Relaxed point defects in CaSnTi2O6 (Pmn21)

Each is one defect in a periodic cell, named by the atoms that it adds and removes. Nearby atoms may have rearranged, and its site needn't be the most stable one. Unless it was free, the lattice is the bulk crystal's, which may come from another functional.

O in place of one Sn atom (Ca8O49Sn7Ti16, charge -2), loosely relaxed in r2SCAN:
80
Lattice="-7.6562 5.5688 -5.6062 -7.6562 5.5688 5.6062 7.6562 5.5688 -5.6062" pbc="T T T"
O -0.001 9.764 -8.629
Ti -1.895 9.89 -8.234
Ca -3.859 12.409 -8.163
O -2.079 11.31 -7.183
O -1.686 8.509 -6.92
O 1.683 8.51 -6.918
O -3.888 6.957 -5.999
O 3.885 6.96 -5.997
O -3.872 12.648 -5.869
O -7.657 6.888 -5.564
O -0.003 6.952 -5.644
Ti -2.009 6.934 -5.511
Ti 2.002 6.938 -5.514
Ca -0.005 9.592 -5.51
Ti 5.69 6.949 -5.356
Ti -5.691 6.951 -5.355
Ca -7.661 9.94 -5.404
Ti -5.683 12.517 -5.43
Ca -7.656 15.446 -5.354
Sn -3.798 9.726 -5.167
O 2.001 5.426 -4.453
O -5.693 5.415 -4.416
O -2.001 5.427 -4.448
O 5.692 5.416 -4.416
O -5.616 10.972 -4.394
O -2.106 10.954 -4.44
O -2.211 8.203 -4.134
O 2.208 8.204 -4.133
O -5.525 13.786 -4.088
O -5.464 8.162 -4.004
O -0.001 4.282 -3.15
O -0.001 9.658 -3.233
O -7.658 9.692 -3.095
O -3.803 4.308 -2.863
O 3.801 4.317 -2.868
O -11.503 9.823 -2.762
O -3.808 9.835 -2.77
Ti -1.898 4.209 -2.729
Ti 1.891 4.208 -2.727
Ti -1.837 9.742 -2.697
Ti 1.836 9.738 -2.698
Ca -11.494 12.331 -2.732
Ca -3.824 12.34 -2.728
Ti -5.766 4.322 -2.627
Ca -3.801 6.841 -2.559
Ti -9.487 9.66 -2.559
Ti -5.828 9.665 -2.563
Sn -7.661 12.724 -2.385
Sn -0.004 6.974 -2.346
O -1.573 11.406 -1.771
O -5.576 5.742 -1.578
O -1.83 5.737 -1.631
O 1.825 5.737 -1.632
O -9.426 11.279 -1.609
O -5.886 11.283 -1.611
O -1.469 2.926 -1.354
O 1.47 2.929 -1.352
O -1.614 8.572 -1.294
O 1.61 8.573 -1.293
O -9.273 8.575 -1.091
O -6.036 8.585 -1.094
O -7.653 6.234 -0.537
O -3.793 7.083 -0.265
O -0.004 6.81 -0.072
Ti -9.261 6.895 0.16
Ti -6.04 6.895 0.164
Ti -1.982 6.953 0.176
Ca -7.656 10.011 0.151
Sn -3.852 4.154 0.441
Sn -11.409 9.397 0.396
Sn -3.914 9.408 0.392
O -5.539 5.393 1.17
O -2.051 5.406 1.214
O -7.656 7.279 1.473
O -2.132 8.217 1.52
O -2.192 2.597 1.599
O -9.971 8.201 1.56
O -5.342 8.204 1.558
Sn -7.653 7.18 3.466
O -6.084 5.834 3.835

O in place of one Sn atom (Ca8O49Sn7Ti16, charge -4), loosely relaxed in r2SCAN:
80
Lattice="-7.6562 5.5688 -5.6062 -7.6562 5.5688 5.6062 7.6562 5.5688 -5.6062" pbc="T T T"
O -0.04 9.776 -8.592
Ti -1.858 9.818 -8.191
Ti 1.895 9.752 -8.232
O -2.031 11.425 -7.169
O 1.714 8.455 -6.926
O -6.06 8.588 -6.771
O -1.746 8.757 -6.693
O 3.794 6.958 -5.989
O -3.876 12.881 -5.984
O -3.866 7.102 -5.932
Ti 5.738 6.793 -5.552
Ti -1.897 6.963 -5.46
Ti 1.944 6.98 -5.53
Ca 0.199 9.67 -5.503
Ti -1.836 12.407 -5.534
O -7.688 12.475 -5.513
Ti -5.702 6.939 -5.385
O -0.029 7.153 -5.366
Ti -5.71 12.626 -5.404
Sn -3.792 9.555 -5.288
Ca -7.525 15.375 -5.298
O 5.667 5.344 -4.466
O -2.04 5.547 -4.275
O 2.009 5.555 -4.328
O -2.333 11.062 -4.349
O -5.463 11.204 -4.269
O -5.592 5.553 -4.241
O 2.118 8.309 -4.123
O -5.641 13.936 -4.12
O -5.371 8.285 -4.023
O -2.361 8.324 -3.968
O -7.596 9.915 -3.278
O -0.067 9.974 -3.181
O -0.011 4.297 -3.045
O -7.69 7.23 -2.91
O 3.777 4.364 -2.789
Ca -3.843 12.337 -2.761
Ti -1.95 4.038 -2.704
Ca -3.805 6.649 -2.743
Ca 3.604 6.758 -2.672
Ti -8.73 8.487 -2.731
Ti -1.909 9.719 -2.653
Ti 1.922 9.706 -2.668
Ca -11.331 12.087 -2.661
Ti 1.854 4.084 -2.623
O -3.822 4.259 -2.575
Ti -5.722 9.588 -2.57
Sn -7.767 12.135 -2.633
O -11.545 9.637 -2.465
O -3.9 9.901 -2.471
Sn -0.035 6.905 -2.394
O -1.851 11.428 -1.688
O 1.708 5.741 -1.515
O -1.765 5.819 -1.547
O -6.168 11.232 -1.453
O -5.819 5.605 -1.377
O -9.382 11.446 -1.392
O 1.526 8.553 -1.281
O -1.578 8.681 -1.185
O -1.675 3.106 -1.098
O -6.08 8.576 -1.115
O -9.208 8.632 -0.873
O -3.853 7.157 -0.426
Sn -11.147 9.516 -0.227
O -0.003 1.191 -0.075
Ca 0.007 4.478 -0.042
Ti -5.753 6.86 0.067
Ti -2.013 7.003 0.117
Ca -7.556 9.982 0.238
O -7.672 6.608 0.276
Sn -3.609 3.998 0.402
Sn -3.884 9.535 0.511
O -2.197 5.529 1.181
O -5.386 5.558 1.365
O -2.359 2.476 1.525
O -2.282 8.215 1.61
O -5.546 8.285 1.553
O -9.815 8.183 1.681
Sn -7.579 6.794 3.157
O -5.846 5.723 4.061

O in place of one Sn atom (Ca8O49Sn7Ti16, charge -5, atomic moments summing to 0.9 μB), loosely relaxed in r2SCAN:
80
Lattice="-7.6562 5.5688 -5.6062 -7.6562 5.5688 5.6062 7.6562 5.5688 -5.6062" pbc="T T T"
O -0.041 9.776 -8.568
Ti 1.896 9.724 -8.258
Ti -1.874 9.807 -8.202
O -1.999 11.425 -7.176
O 1.721 8.443 -6.905
O -6.065 8.601 -6.746
O -1.765 8.754 -6.673
O 3.793 6.934 -5.999
O -3.869 12.884 -5.981
O -3.872 7.105 -5.934
Ti 5.734 6.795 -5.563
Ca 0.184 9.714 -5.564
Ti -1.897 6.964 -5.463
Ti 1.943 6.986 -5.534
Ti -1.853 12.41 -5.529
O -7.688 12.508 -5.479
Ti -5.715 6.935 -5.391
O -0.035 7.159 -5.354
Ti -5.72 12.613 -5.417
Sn -3.782 9.538 -5.308
Ca -7.548 15.348 -5.28
O 5.665 5.343 -4.474
O -5.588 5.543 -4.251
O -2.042 5.55 -4.274
O 1.999 5.562 -4.313
O -2.339 11.042 -4.343
O -5.473 11.202 -4.256
O 2.135 8.295 -4.104
O -5.634 13.925 -4.11
O -5.365 8.277 -4.011
O -2.379 8.316 -3.953
O -7.604 9.909 -3.291
O -0.065 9.975 -3.204
O -0.008 4.327 -3.031
O -7.668 7.224 -2.919
O 3.772 4.382 -2.761
Ca -3.835 12.353 -2.778
Ti -1.95 4.041 -2.69
Ca -3.821 6.626 -2.743
Ca 3.618 6.744 -2.669
Ti -8.72 8.47 -2.737
Ti -1.908 9.722 -2.664
Ti 1.918 9.715 -2.675
Ca -11.339 12.097 -2.672
Ti 1.859 4.07 -2.63
O -3.806 4.242 -2.578
Ti -5.716 9.594 -2.58
Sn -7.776 12.125 -2.641
O -11.541 9.643 -2.468
O -3.905 9.913 -2.454
Sn -0.012 6.882 -2.43
O -1.846 11.438 -1.704
O -1.749 5.821 -1.538
O 1.697 5.774 -1.496
O -5.812 5.596 -1.378
O -6.193 11.219 -1.442
O -9.392 11.452 -1.394
O 1.527 8.575 -1.274
O -1.578 8.706 -1.178
O -1.656 3.095 -1.088
O -6.077 8.578 -1.117
O -9.204 8.639 -0.886
O -3.833 7.19 -0.434
Sn -11.145 9.515 -0.238
O -0.003 1.172 -0.071
Ca 0.003 4.493 -0.055
Ti -5.773 6.847 0.022
Ti -2.013 7.007 0.09
O -7.671 6.618 0.298
Ca -7.544 9.952 0.253
Sn -3.635 4.025 0.441
Sn -3.885 9.509 0.504
O -2.208 5.543 1.187
O -5.358 5.548 1.368
O -2.359 2.463 1.534
O -2.287 8.23 1.621
O -5.553 8.304 1.592
O -9.779 8.173 1.687
Sn -7.583 6.796 3.122
O -5.84 5.736 4.049

Ca in place of one O atom (Ca9O47Sn8Ti16, charge +2), loosely relaxed in r2SCAN:
80
Lattice="-7.6562 5.5688 -5.6062 -7.6562 5.5688 5.6062 7.6562 5.5688 -5.6062" pbc="T T T"
O -0.159 9.626 -8.953
Ti 1.606 9.458 -8.616
O -3.842 9.946 -8.372
Ti -1.948 9.732 -8.246
Ca -3.72 12.313 -8.15
O -1.706 11.206 -7.146
O -1.712 8.399 -6.979
O 1.621 8.96 -6.854
O -6.046 8.589 -6.759
O -3.801 12.504 -5.858
O -3.825 6.957 -5.845
O 3.842 7.033 -5.836
O 0.036 6.938 -5.666
O -7.643 6.864 -5.58
Ti -1.945 6.998 -5.459
Ti -5.722 12.423 -5.517
Ti 1.929 6.839 -5.405
Ti 5.745 6.878 -5.423
Ti -5.684 6.956 -5.377
Ca -7.708 9.795 -5.362
Ca -0.105 9.803 -5.434
Sn -3.815 9.802 -5.199
O -5.671 5.307 -4.462
O -5.651 10.881 -4.481
O 1.923 5.352 -4.428
O 5.589 5.406 -4.387
O -2.06 5.485 -4.346
O -2.077 11.053 -4.321
O -2.011 8.35 -4.203
O -5.513 13.588 -4.084
O -9.749 8.144 -3.962
O -5.515 8.091 -3.925
O 2.223 8.077 -3.947
O 0.038 9.796 -3.103
O -7.644 9.877 -3.057
O -0.013 4.272 -2.961
O -3.843 4.01 -2.909
O -3.82 9.797 -2.821
Ca -3.538 7.45 -2.698
O -11.458 9.726 -2.658
Ti -1.826 9.88 -2.691
Ti -1.898 4.193 -2.637
Ti 1.882 4.212 -2.569
Ti -5.782 9.825 -2.578
Ti 1.871 9.77 -2.57
Ca -11.399 12.306 -2.607
Ca -3.747 12.566 -2.6
Ti -9.461 9.666 -2.526
Sn -7.755 12.47 -2.387
Sn -7.303 6.887 -2.292
Sn 0.043 7.108 -2.346
O 1.868 5.855 -1.651
O -5.758 11.439 -1.637
O -2.169 5.692 -1.544
O -9.409 11.252 -1.511
O -1.773 11.316 -1.528
O -1.702 8.524 -1.372
O -1.642 2.929 -1.264
Ca -4.435 5.171 -1.158
O -9.278 8.509 -1.165
O 1.497 8.54 -1.219
O -6.125 8.652 -1.168
O -3.975 7.179 -0.364
O -0.09 6.723 -0.076
O -7.625 6.804 0.049
Ca -0.11 9.935 -0.012
Ti -1.993 6.876 0.185
Ti -9.569 6.991 0.153
Ca -7.775 9.87 0.292
Ti -5.802 7.091 0.408
Sn -3.788 9.571 0.395
Sn -11.437 9.748 0.443
Sn -3.743 3.592 0.872
O -5.529 5.442 1.158
O -2.115 5.465 1.318
O -2.325 8.196 1.477
O -9.638 8.255 1.506
O -5.439 8.274 1.734
Sn -7.632 7.172 3.312
O -5.821 5.752 4.002

Ca in place of one O atom (Ca9O47Sn8Ti16, charge +4), loosely relaxed in r2SCAN:
80
Lattice="-7.6562 5.5688 -5.6062 -7.6562 5.5688 5.6062 7.6562 5.5688 -5.6062" pbc="T T T"
O -0.002 9.669 -8.438
Ti 1.913 9.654 -8.153
Ca -3.778 12.587 -8.154
Ti -1.918 9.647 -8.148
O -2.045 8.303 -7.003
O 2.037 8.311 -7.004
O -1.71 11.144 -6.979
O -3.608 6.63 -5.868
O 3.608 6.637 -5.864
O -3.829 12.518 -5.835
Ti -5.349 6.916 -5.707
Ti 5.353 6.927 -5.719
O -0.001 7.363 -5.71
O -7.656 12.672 -5.603
Ti -5.689 12.627 -5.442
Ti -1.813 6.931 -5.329
Ti 1.813 6.933 -5.33
Ca 0.004 9.824 -5.315
Ti -2.01 12.496 -5.321
Ca -7.65 15.167 -5.227
Sn -3.908 9.713 -5.108
O 6.185 5.742 -4.659
O -6.151 5.725 -4.624
Ca -7.655 7.682 -4.56
O -2.033 10.928 -4.354
O -1.745 5.355 -4.32
O 1.748 5.356 -4.322
O -5.643 11.132 -4.323
O -5.498 13.974 -4.158
O -5.383 8.187 -4.12
O -2.221 8.198 -4.086
O 2.218 8.204 -4.088
O -7.657 9.554 -3.319
O 0.003 3.929 -3.03
O 0 9.685 -2.995
O -3.839 4.575 -2.918
O 3.844 4.585 -2.922
O -11.416 9.872 -2.788
O -3.898 9.873 -2.79
Ca -11.172 12.297 -2.663
Ca -4.147 12.301 -2.662
Ti -1.884 4.27 -2.614
Ti 1.883 4.269 -2.613
Ca -3.886 7.012 -2.55
Ti -9.483 9.598 -2.632
Ti -5.832 9.599 -2.633
Ti -1.928 9.844 -2.629
Sn -0.005 7.304 -2.382
Sn -7.657 12.413 -2.414
Sn -7.657 6.682 -2.003
O -1.932 11.417 -1.693
O -1.7 5.679 -1.489
O 1.701 5.674 -1.486
O -9.15 11.086 -1.506
O -6.159 11.09 -1.509
O -5.943 5.58 -1.374
O -9.428 8.385 -1.253
O -1.769 8.485 -1.347
O 1.774 8.478 -1.349
O -5.885 8.392 -1.248
O -1.449 2.848 -1.099
O 1.449 2.839 -1.094
O -3.827 6.954 -0.232
Ca -0.003 4.763 -0.008
O -7.655 6.995 0.149
Ca -7.658 9.679 0.15
Ti -1.97 7.063 0.163
Ti -5.647 6.931 0.286
Sn -3.751 4.146 0.5
Sn -11.373 9.654 0.482
Sn -3.941 9.66 0.482
O -5.619 5.368 1.259
O -2.016 5.569 1.284
O -2.156 8.409 1.449
O -2.273 2.62 1.484
O -9.937 8.173 1.664
O -5.37 8.176 1.666
Ti -5.736 4.272 2.979
Sn -7.653 7.282 3.043
O -5.741 5.835 3.933

Ca in place of one Ti atom (Ca9O48Sn8Ti15, charge -2), loosely relaxed in r2SCAN:
80
Lattice="-7.6562 5.5688 -5.6062 -7.6562 5.5688 5.6062 7.6562 5.5688 -5.6062" pbc="T T T"
O -0.002 9.77 -8.718
Ti -1.882 9.778 -8.247
Ca -3.868 12.406 -8.212
O -1.844 11.349 -7.271
O -1.66 8.549 -6.876
O 1.603 8.643 -6.813
O -3.802 6.919 -6.029
O 3.865 6.964 -5.872
O -3.822 12.536 -5.892
O -7.615 6.883 -5.548
Ti 1.934 6.904 -5.453
O -0.028 6.967 -5.527
Ca -7.703 9.991 -5.526
Ti -5.658 6.92 -5.436
Ti -1.983 6.961 -5.446
Ti 5.715 6.966 -5.379
Ca 0.02 9.816 -5.395
Ti -5.7 12.519 -5.436
Ti -1.918 12.467 -5.431
Ca -7.656 15.504 -5.443
Sn -3.82 9.659 -5.103
O -5.679 10.943 -4.564
O -5.592 5.323 -4.452
O 1.966 5.388 -4.407
O 5.656 5.367 -4.443
O -1.952 10.933 -4.439
O -2.087 5.445 -4.335
O -5.203 7.999 -4.054
O -2.223 8.168 -4.062
O 2.232 8.21 -4.048
O -5.456 13.719 -4.022
O -7.891 9.667 -3.317
O -0.004 4.135 -3.095
O 0.024 9.668 -3.125
O -3.666 10.036 -2.88
O -3.81 4.199 -2.792
O 3.812 4.387 -2.836
Ca -3.718 6.691 -2.662
O -11.502 9.821 -2.72
Ca -11.447 12.283 -2.706
Ti -1.865 4.15 -2.605
Ti -5.791 4.226 -2.627
Ti 1.882 4.177 -2.61
Ti -9.534 9.72 -2.604
Ca -5.806 9.677 -2.625
Ti 1.878 9.748 -2.649
Ti -1.857 9.782 -2.624
Ca -3.813 12.42 -2.558
Sn 0.008 7.114 -2.333
Sn -7.611 12.636 -2.32
Sn -7.664 7.088 -2.249
O -5.754 5.786 -1.658
O 1.761 5.76 -1.639
O -1.678 11.299 -1.567
O -1.777 5.661 -1.525
O -9.333 11.243 -1.511
O -5.859 11.597 -1.535
O -1.635 8.517 -1.257
O 1.607 8.501 -1.253
O -1.623 2.919 -1.235
O 1.629 2.989 -1.204
O -9.231 8.48 -1.206
O -6.286 8.487 -0.843
O -3.842 7.065 -0.365
O -7.667 6.598 -0.027
O -0.038 6.883 0.029
Ti -5.698 7.027 0.178
Ti -1.983 6.979 0.187
Ca -7.771 9.972 0.221
Sn -3.924 4.055 0.482
Sn -11.479 9.586 0.474
Sn -3.835 9.655 0.477
O -5.577 5.375 1.229
O -2.203 5.524 1.289
O -2.252 8.247 1.537
O -2.274 2.545 1.624
O -9.796 8.158 1.551
O -5.358 8.125 1.673
Sn -7.618 7.042 3.29
O -5.902 5.715 4.009

Ti in place of one O atom (Ca8O47Sn8Ti17, charge +4), loosely relaxed in r2SCAN:
80
Lattice="-7.6562 5.5688 -5.6062 -7.6562 5.5688 5.6062 7.6562 5.5688 -5.6062" pbc="T T T"
O 0.004 9.601 -8.82
Ti -1.751 9.689 -8.151
Ti 1.852 9.651 -8.237
O -3.771 9.917 -8.107
Ca -3.883 12.678 -8.105
O -1.476 11.144 -7.04
O 1.669 8.308 -6.946
O -1.453 8.363 -6.852
O -5.699 13.975 -6.921
O -6.018 8.538 -6.7
O 3.756 6.837 -5.946
O -3.799 6.99 -5.816
O -3.799 12.218 -5.777
O 0.137 6.578 -5.656
O -7.677 6.844 -5.527
Ti 5.676 6.96 -5.465
Ti -5.798 12.572 -5.457
Ti -5.717 6.938 -5.424
Ti -1.965 6.97 -5.39
Ca 0.154 9.842 -5.372
Sn -3.797 9.997 -5.395
Ti 1.969 7.057 -5.312
O -5.856 10.932 -4.483
O -1.761 10.994 -4.436
O -5.55 5.401 -4.322
O -2.089 5.432 -4.324
O 5.577 5.493 -4.239
O 2.043 8.403 -4.155
O 2.252 5.631 -4.071
O -5.412 13.756 -4.106
O -2.065 8.199 -4.025
O -5.414 8.053 -3.84
O -7.772 9.605 -3.155
O 0.021 4.205 -3.099
Ti -5.867 9.665 -3.052
Ca -3.82 6.457 -2.914
O 0.058 9.703 -2.88
O -3.883 10.189 -2.863
Ti -1.848 9.88 -2.811
O -3.824 4.139 -2.73
Ti -1.863 4.176 -2.661
Ti -9.58 9.717 -2.668
Ca -11.447 12.363 -2.555
Ca -3.703 12.693 -2.627
Ti 1.796 4.179 -2.468
Sn -7.642 6.863 -2.427
Sn -0.052 6.973 -2.441
Sn -7.722 12.523 -2.27
O -1.756 5.739 -1.579
O -9.461 11.222 -1.57
O -1.753 11.358 -1.59
O -6.052 5.557 -1.506
O 1.553 5.698 -1.442
O -9.615 8.334 -1.417
O -1.683 2.904 -1.314
Ti -3.947 8.978 -1.335
O -1.966 8.688 -1.2
O -5.842 9.379 -1.153
O -4.035 7.19 -0.633
O -7.552 7.327 -0.1
O -0.104 7.223 0.013
Ca -0.214 4.426 0.107
Ti -9.549 6.996 0.129
Ti -1.994 7.149 0.139
Ca -0.099 9.861 0.071
Ca -7.808 9.775 0.166
Ti -5.76 7.054 0.322
Sn -3.762 4.204 0.41
Sn -11.558 9.649 0.375
Sn -3.836 9.936 0.994
O -2.13 5.557 1.165
O -5.682 5.581 1.321
O -2.282 2.736 1.375
O -9.754 8.238 1.472
O -2.31 8.247 1.627
O -5.351 8.316 1.652
O -3.852 4.305 2.711
Ti -5.754 4.227 3.034
Sn -7.683 7.013 3.294
O -5.83 5.733 4.148

Ti in place of one O atom (Ca8O47Sn8Ti17, charge +6), loosely relaxed in r2SCAN:
80
Lattice="-7.6562 5.5688 -5.6062 -7.6562 5.5688 5.6062 7.6562 5.5688 -5.6062" pbc="T T T"
O 0.005 9.63 -8.789
Ti -1.753 9.702 -8.158
Ti 1.864 9.674 -8.213
O -3.787 9.88 -8.113
Ca -3.795 12.523 -8.102
O 1.709 8.265 -6.99
O -1.507 11.161 -7.032
O -5.608 13.899 -7.011
O -1.489 8.338 -6.912
O -5.993 8.491 -6.728
O 3.763 6.808 -5.961
O -3.78 7.027 -5.791
O 0.145 6.614 -5.675
O -3.799 12.288 -5.734
O -7.684 6.878 -5.476
Ti -5.696 12.566 -5.482
Ca -7.729 15.429 -5.489
Ti -5.757 6.895 -5.419
Ti -1.914 6.915 -5.425
Ti 5.656 6.982 -5.448
Ca 0.137 9.747 -5.363
Ti 1.991 7.049 -5.317
Sn -3.698 9.597 -5.238
O -5.875 11.009 -4.413
O -1.714 11.017 -4.38
O -2.047 5.439 -4.304
O -5.559 5.469 -4.242
O 5.537 5.513 -4.216
O -2.053 8.298 -4.164
O 2.083 8.425 -4.188
O -5.457 13.812 -4.164
O 2.232 5.609 -4.079
O -5.361 8.172 -3.907
O -7.831 9.582 -3.254
Ti -6.036 9.702 -3.127
O 0.018 4.157 -3.035
Ca -3.766 6.509 -2.93
O -3.836 10.115 -2.859
O 0.061 9.624 -2.807
Ti -1.74 9.945 -2.782
O -3.831 4.162 -2.739
Ti -1.869 4.181 -2.644
Ti -9.636 9.704 -2.633
Ca -3.75 12.664 -2.648
Ca -11.431 12.449 -2.532
Ti 1.827 4.175 -2.447
Sn -7.636 6.828 -2.382
Sn 0.011 6.97 -2.434
Sn -7.704 12.549 -2.305
O -1.763 5.743 -1.57
O -1.713 11.352 -1.569
O -9.446 11.201 -1.547
O -6.095 5.518 -1.416
O 1.517 5.67 -1.403
O -9.65 8.333 -1.422
O -1.706 2.9 -1.294
O -2.117 8.688 -1.315
Ti -4.016 8.997 -1.334
O -5.845 9.487 -1.254
O -4.098 7.233 -0.635
O -0.11 7.338 -0.092
O -7.576 7.373 -0.103
Ca -0.215 4.411 0.021
Ti -9.575 6.983 0.149
Ti -1.954 7.11 0.122
Ca -7.726 9.792 0.244
Ti -5.811 6.983 0.343
Sn -3.777 4.199 0.395
Sn -11.52 9.641 0.406
Sn -3.837 9.909 1.001
O -2.071 5.594 1.133
O -2.365 2.74 1.398
O -5.806 5.548 1.378
O -9.781 8.25 1.471
O -5.381 8.311 1.609
O -2.306 8.296 1.551
O -3.849 4.462 2.679
Ti -5.696 4.207 3.054
Sn -7.658 7.085 3.293
O -5.854 5.668 4.223

Ti in place of one O atom (Ca8O47Sn8Ti17, charge +5, atomic moments summing to 0.9 μB), loosely relaxed in r2SCAN:
80
Lattice="-7.6562 5.5688 -5.6062 -7.6562 5.5688 5.6062 7.6562 5.5688 -5.6062" pbc="T T T"
O 0.001 9.618 -8.807
Ti -1.759 9.702 -8.165
Ti 1.856 9.665 -8.223
O -3.785 9.888 -8.127
Ca -3.802 12.54 -8.096
O 1.705 8.257 -6.997
O -1.508 11.167 -7.049
O -5.612 13.901 -7.005
O -1.487 8.354 -6.9
O -6 8.498 -6.724
O 3.766 6.819 -5.964
O -3.783 7.015 -5.811
O 0.133 6.625 -5.664
O -3.789 12.264 -5.725
O -7.677 6.876 -5.474
Ti 5.66 6.975 -5.453
Ti -5.713 12.554 -5.474
Ca -7.762 15.43 -5.514
Ti -5.748 6.908 -5.403
Ti -1.932 6.924 -5.424
Ca 0.141 9.744 -5.355
Ti 1.985 7.04 -5.32
Sn -3.71 9.66 -5.242
O -5.898 11.017 -4.42
O -1.692 11.007 -4.395
O -5.547 5.449 -4.251
O -2.057 5.446 -4.304
O 5.548 5.505 -4.23
O 2.071 8.42 -4.196
O -5.436 13.808 -4.157
O 2.24 5.623 -4.069
O -2.081 8.291 -4.143
O -5.341 8.144 -3.9
O -7.812 9.569 -3.222
O 0.022 4.17 -3.056
Ti -5.963 9.709 -3.084
Ca -3.775 6.488 -2.924
O -3.834 10.17 -2.895
O 0.061 9.625 -2.811
Ti -1.777 9.92 -2.776
O -3.825 4.153 -2.728
Ti -1.863 4.177 -2.644
Ti -9.606 9.703 -2.644
Ca -3.746 12.677 -2.65
Ti 1.822 4.172 -2.452
Ca -11.437 12.419 -2.541
Sn -7.637 6.845 -2.384
Sn 0.008 6.973 -2.431
Sn -7.713 12.544 -2.305
O -1.763 5.741 -1.57
O -1.707 11.349 -1.563
O -9.448 11.206 -1.545
O -6.102 5.504 -1.426
O 1.524 5.672 -1.409
O -9.64 8.332 -1.422
Ti -4.04 8.999 -1.359
O -1.689 2.901 -1.294
O -2.087 8.687 -1.285
O -5.867 9.598 -1.197
O -4.117 7.229 -0.654
O -0.111 7.324 -0.079
O -7.559 7.378 -0.114
Ca -0.202 4.408 0.061
Ti -9.574 6.975 0.147
Ti -1.96 7.122 0.115
Ca -7.763 9.797 0.22
Ti -5.803 6.989 0.347
Sn -3.772 4.195 0.407
Sn -11.537 9.632 0.396
Sn -3.841 9.906 0.979
O -2.08 5.588 1.135
O -2.349 2.734 1.395
O -5.789 5.546 1.372
O -9.771 8.248 1.474
O -5.376 8.299 1.629
O -2.306 8.279 1.564
O -3.846 4.428 2.682
Ti -5.709 4.206 3.051
Sn -7.656 7.062 3.295
O -5.856 5.676 4.211

Ti in place of one Ca atom (Ca7O48Sn8Ti17, charge +2), loosely relaxed in r2SCAN:
80
Lattice="-7.6562 5.5688 -5.6062 -7.6562 5.5688 5.6062 7.6562 5.5688 -5.6062" pbc="T T T"
O 0.005 9.727 -8.706
Ti -1.865 9.716 -8.219
Ti 1.879 9.717 -8.232
Ca -3.772 12.304 -8.163
O -1.788 11.247 -7.182
O -1.658 8.463 -6.86
O 1.637 8.475 -6.872
O 3.887 7.076 -5.96
O -3.8 6.879 -5.893
O -3.836 12.4 -5.756
O -7.639 6.831 -5.595
O 0.018 6.864 -5.567
Ti 1.976 6.973 -5.455
Ti -5.696 12.483 -5.494
Ti -5.675 6.948 -5.41
Ti -1.945 6.936 -5.393
Ca 0.022 9.861 -5.425
Ca -7.598 15.493 -5.42
Ti 5.741 6.942 -5.333
Ti -1.916 12.5 -5.343
Sn -3.81 9.619 -5.173
Ti -7.95 10.347 -5.062
O -5.954 10.799 -4.581
O -2.036 5.347 -4.377
O 2.088 5.431 -4.439
O 5.623 5.425 -4.381
O -1.933 10.906 -4.389
O -5.539 5.398 -4.339
O -5.392 8.156 -4.064
O 2.21 8.216 -4.076
O -5.585 13.653 -4.075
O -2.232 8.159 -4.032
O -7.757 9.633 -3.299
O 0.022 4.261 -3.09
O 0.003 9.688 -3.088
O 3.851 4.236 -2.86
O -3.87 9.977 -2.905
O -11.494 9.924 -2.787
O -3.791 4.09 -2.748
Ca -3.943 6.78 -2.672
Ti -5.785 9.745 -2.698
Ti 1.894 4.179 -2.608
Ti 1.866 9.715 -2.615
Ti -1.867 9.835 -2.639
Ca -11.518 12.445 -2.591
Ca -3.867 12.456 -2.638
Ti -1.796 4.297 -2.514
Sn 0.032 7.033 -2.456
Ti -9.612 9.688 -2.543
Sn -7.655 6.968 -2.339
Sn -7.682 12.615 -2.341
O -1.959 5.929 -1.772
O 1.894 5.762 -1.682
O -5.904 11.276 -1.656
O -5.873 5.677 -1.571
O -9.381 11.228 -1.567
O -1.794 11.354 -1.604
O 1.818 2.813 -1.361
O -6.057 8.515 -1.356
O 1.607 8.441 -1.242
O -9.344 8.468 -1.213
O -1.573 8.574 -1.201
O -1.141 3.614 -0.755
O -3.867 7.008 -0.32
O -0.081 6.594 -0.124
O -7.654 6.85 -0.017
Ti -2.043 7.13 0.035
Ti -5.733 6.929 0.188
Ca -7.622 9.883 0.198
Sn -3.9 9.702 0.442
Sn -3.824 4.028 0.475
Sn -11.41 9.659 0.529
O -1.948 5.401 1.135
O -5.643 5.436 1.252
O -2.142 8.164 1.53
O -5.523 8.258 1.461
O -2.32 2.577 1.634
O -9.761 8.118 1.648
Sn -7.533 7.047 3.327
O -5.926 5.659 4.054
